Relaxed surfaces of BiScS3 (R3c)

Miller indices refer to the conventional cell with roughly a = 6.8 Å, c = 18.0 Å. A slab's termination, or an adsorbate's site, needn't be the most stable one. Unless it was free, the lattice is the bulk crystal's, which may come from another functional.

A (11-20) slab with H2O added as an adsorbate (Bi6H2OS18Sc6), relaxed in r2SCAN+rVV10 with the first 17 atoms held:
33
Lattice="7.0873 0 0 0.5472 9.8124 0 0 0 24.4884" pbc="T T F"
S 1.852 1.852 6.441
S 4.281 7.167 6.536
S 6.265 4.324 6.658
Bi 3.81 4.721 7.514
Sc 6.849 2.04 7.609
Bi 3.415 0.113 7.655
Sc 6.439 6.771 7.672
S 6.841 9.299 7.901
S 4.43 2.265 9.014
S 1.516 6.055 9.056
S 5.085 5.893 9.598
S 0.706 2.485 9.841
S 3.087 9.295 10.106
Bi 6.997 0.031 10.866
Sc 2.905 1.935 11.018
Sc 3.179 6.841 10.971
Bi 7.271 4.937 11.122
S 2.812 4.377 11.9
S 0.977 7.385 12.2
S 4.867 1.126 12.426
S 1.264 1.133 12.918
S 4.58 7.266 13.058
S 6.293 4.388 13.721
Sc 6.939 6.887 14.327
Bi 3.562 4.826 14.414
Bi 4.195 9.66 14.35
Sc 6.342 1.963 14.467
S 6.596 9.229 15.31
S 4.032 2.371 15.541
S 1.546 5.889 15.752
O 0.721 2.681 15.89
H 0.822 3.666 15.926
H 1.634 2.344 15.973
